Relaxed structures: F-43m GaSb(110) on P21/c SrNb2O6(010)

3 cells of GaSb(110) on 1 of SrNb2O6(010), with [1-1-2] along [100]; the film is strained by +4.0% and +2.7% in the plane and −1.5% along its normal. The learned potential PET-MAD placed the film on the substrate, for up to three pairs of terminations. DFT then relaxed up to 6 Å on each side of the interface, with the rest of the substrate held and the rest of the film rigid, and the same atoms of each slab alone.

The interface (33 Ga, 28 Nb, 84 O, 33 Sb and 14 Sr atoms), relaxed in r2SCAN+rVV10:
192
Lattice="7.6884 0 0 0.068 11.0025 0 0 0 56" pbc="T T F"
O 0.099 0.201 6.866
O 3.734 0.201 6.871
O 5.832 9.204 7.212
O 0.255 3.302 7.313
O 3.609 3.3 7.301
O 1.987 9.255 7.755
Nb 4.014 9.541 7.863
Nb 7.737 9.536 7.869
Nb 0.029 1.71 8.084
Nb 3.827 1.713 8.081
Sr 5.801 6.055 8.09
O 5.772 1.583 8.193
Sr 1.95 4.874 8.332
O 1.931 1.407 8.674
O 4.091 7.686 8.661
O 7.527 7.682 8.656
O 4.181 10.475 9.391
O 7.539 10.477 9.389
O 4.127 5.146 9.549
O 7.457 5.14 9.558
O 1.95 6.826 10.048
O 4.099 2.285 10.08
O 7.466 2.269 10.088
Nb 3.752 7.103 10.581
Nb 7.729 7.112 10.602
Sr 2.001 10.733 10.645
O 1.949 3.935 10.67
O 5.804 7.087 10.767
Sr 5.778 0.515 10.969
Nb 0.078 3.896 10.976
Nb 4.008 3.913 11.003
O 5.802 4.04 11.594
O 0.438 8.676 11.566
O 3.497 8.668 11.584
O 0.259 5.815 12.015
O 3.66 5.803 12.016
O 0.265 0.287 12.383
O 3.586 0.286 12.378
O 3.467 3.17 12.821
O 5.842 9.581 12.81
O 0.396 3.179 12.85
O 5.764 1.617 13.42
Sr 5.804 5.926 13.407
Nb 4.077 9.429 13.412
Nb 0.148 9.415 13.452
Nb 3.679 1.573 13.798
Nb 7.609 1.587 13.758
Sr 1.952 5.076 13.803
O 1.992 9.386 13.79
O 1.915 1.422 14.401
O 4.289 7.832 14.389
O 7.36 7.824 14.36
O 4.171 10.717 14.833
O 7.491 10.716 14.827
O 4.137 5.216 15.171
O 7.457 5.214 15.176
O 4.255 2.331 15.614
O 7.326 2.322 15.643
O 1.949 6.923 15.603
O 1.958 3.885 16.213
Nb 3.713 7.074 16.206
Nb 7.643 7.088 16.245
Sr 1.986 10.578 16.2
Sr 5.77 0.425 16.596
Nb 0.114 3.914 16.552
Nb 4.043 3.928 16.591
O 5.798 7.118 16.583
O 5.808 4.079 17.194
O 0.43 8.68 17.153
O 3.501 8.671 17.183
O 0.299 5.788 17.62
O 3.62 5.787 17.626
O 0.265 0.287 17.97
O 3.586 0.286 17.964
O 0.396 3.179 18.436
O 3.467 3.17 18.407
O 5.842 9.581 18.396
O 5.764 1.617 19.006
Sr 5.804 5.926 18.994
Nb 0.148 9.415 19.038
Nb 4.077 9.429 18.999
Nb 7.609 1.587 19.345
Nb 3.679 1.573 19.384
Sr 1.952 5.076 19.39
O 1.992 9.386 19.377
O 7.36 7.824 19.947
O 1.915 1.422 19.987
O 4.289 7.832 19.976
O 4.171 10.717 20.419
O 7.491 10.716 20.414
O 7.48 5.242 20.748
O 4.122 5.232 20.773
O 4.254 2.306 21.22
O 7.311 2.299 21.225
O 1.968 6.985 21.262
Nb 0.077 7.104 21.806
Nb 3.865 7.052 21.807
Sr 1.978 10.517 21.773
O 1.958 3.894 21.88
Nb 7.661 3.914 22.125
Sr 5.784 0.353 22.182
Nb 3.93 3.897 22.166
O 5.807 7.101 22.184
O 5.797 4.133 22.703
O 0.332 8.739 22.753
O 3.599 8.694 22.784
O 0.288 5.804 23.22
O 3.635 5.803 23.265
O 0.29 0.418 23.529
O 3.566 0.366 23.508
O 0.281 3.231 23.995
O 3.626 3.226 24.059
O 5.792 9.708 24.138
Sr 5.841 5.963 24.513
Nb 3.915 9.286 24.638
Sr 1.921 4.879 24.744
Nb 7.7 9.325 24.678
O 1.994 9.346 24.839
Nb 3.825 1.495 24.9
Nb 0.137 1.564 24.938
O 5.75 1.655 24.852
O 7.302 7.775 25.41
O 1.964 1.791 25.602
O 4.351 7.794 25.67
O 4.034 10.78 26.057
O 7.604 10.829 26.059
Sb 6.97 3.189 27.501
Sb 1.725 6.641 27.544
Ga 4.134 7.696 27.673
Ga 6.994 0.455 27.79
Sb 4.652 10.322 28.012
Ga 1.564 4.168 28.356
Sb 5.748 6.676 29.61
Ga 5.753 3.988 29.748
Ga 0.575 7.591 29.734
Sb 0.674 10.31 29.768
Ga 3.028 0.339 29.866
Sb 3.267 2.967 29.859
Sb 1.913 6.689 31.846
Ga 4.481 7.579 31.811
Ga 6.987 0.284 31.866
Sb 7.039 3.008 31.853
Ga 1.868 3.987 31.904
Sb 4.528 10.307 31.853
Ga 3.146 0.283 33.982
Sb 3.193 3.007 33.982
Ga 5.731 3.951 33.982
Sb 5.778 6.675 33.982
Ga 0.628 7.618 33.982
Sb 0.675 10.342 33.982
Ga 6.99 0.283 36.11
Sb 7.037 3.007 36.109
Ga 1.887 3.951 36.11
Sb 1.934 6.675 36.109
Ga 4.473 7.618 36.11
Sb 4.52 10.342 36.109
Ga 3.146 0.283 38.237
Sb 3.193 3.007 38.236
Ga 5.731 3.951 38.237
Sb 5.778 6.675 38.236
Ga 0.628 7.618 38.237
Sb 0.675 10.342 38.236
Ga 6.99 0.283 40.364
Sb 7.037 3.007 40.364
Ga 1.887 3.951 40.364
Sb 1.934 6.675 40.364
Ga 4.473 7.618 40.364
Sb 4.52 10.342 40.364
Ga 3.146 0.283 42.491
Sb 3.193 3.007 42.491
Ga 5.731 3.951 42.491
Sb 5.778 6.675 42.491
Ga 0.628 7.618 42.491
Sb 0.675 10.342 42.491
Ga 6.984 0.287 44.618
Sb 7.024 3.015 44.627
Ga 1.881 3.955 44.618
Sb 1.921 6.682 44.627
Ga 4.467 7.622 44.618
Sb 4.506 10.35 44.627
Sb 3.22 2.988 46.733
Sb 5.805 6.655 46.733
Sb 0.702 10.323 46.733
Ga 3.167 0.269 46.814
Ga 5.753 3.937 46.814
Ga 0.65 7.604 46.814
Ga 6.636 0.553 48.339
Ga 1.534 4.221 48.339
Ga 4.119 7.888 48.339
Sb 6.899 3.114 49.082
Sb 1.796 6.782 49.082
Sb 4.382 10.449 49.082

The strained slab of F-43m GaSb(110) alone (33 Ga and 33 Sb atoms), relaxed in r2SCAN+rVV10:
66
Lattice="7.6884 0 0 0.068 11.0025 0 0 0 35.84" pbc="T T F"
Sb 6.931 3.095 7.097
Sb 1.828 6.761 7.098
Sb 4.415 10.429 7.098
Ga 6.661 0.536 7.834
Ga 1.558 4.202 7.833
Ga 4.143 7.87 7.834
Ga 3.207 0.268 9.364
Sb 3.259 2.983 9.431
Ga 5.792 3.935 9.363
Sb 5.844 6.651 9.431
Ga 0.689 7.603 9.364
Sb 0.742 10.318 9.431
Ga 7.018 0.287 11.545
Sb 7.054 3.014 11.53
Ga 1.915 3.954 11.545
Sb 1.952 6.681 11.531
Ga 4.5 7.622 11.545
Sb 4.537 10.349 11.531
Ga 3.176 0.282 13.666
Sb 3.223 3.006 13.666
Ga 5.761 3.95 13.666
Sb 5.808 6.673 13.666
Ga 0.658 7.617 13.666
Sb 0.705 10.341 13.666
Ga 7.02 0.282 15.793
Sb 7.067 3.006 15.793
Ga 1.917 3.95 15.793
Sb 1.964 6.673 15.793
Ga 4.502 7.617 15.793
Sb 4.549 10.341 15.793
Ga 3.176 0.282 17.921
Sb 3.223 3.006 17.92
Ga 5.761 3.95 17.921
Sb 5.808 6.673 17.92
Ga 0.658 7.617 17.921
Sb 0.705 10.341 17.92
Ga 7.02 0.282 20.048
Sb 7.067 3.006 20.048
Ga 1.917 3.95 20.048
Sb 1.964 6.673 20.048
Ga 4.502 7.617 20.048
Sb 4.549 10.341 20.048
Ga 3.176 0.282 22.175
Sb 3.223 3.006 22.175
Ga 5.761 3.95 22.175
Sb 5.808 6.673 22.175
Ga 0.658 7.617 22.175
Sb 0.705 10.341 22.175
Ga 7.014 0.286 24.301
Sb 7.053 3.013 24.311
Ga 1.911 3.953 24.301
Sb 1.95 6.681 24.311
Ga 4.496 7.621 24.301
Sb 4.536 10.348 24.311
Sb 3.249 2.986 26.416
Sb 5.835 6.654 26.416
Sb 0.732 10.321 26.416
Ga 3.197 0.268 26.497
Ga 5.782 3.935 26.497
Ga 0.68 7.603 26.497
Ga 6.666 0.552 28.023
Ga 1.563 4.219 28.023
Ga 4.149 7.887 28.023
Sb 6.929 3.113 28.766
Sb 1.826 6.78 28.766
Sb 4.411 10.448 28.766
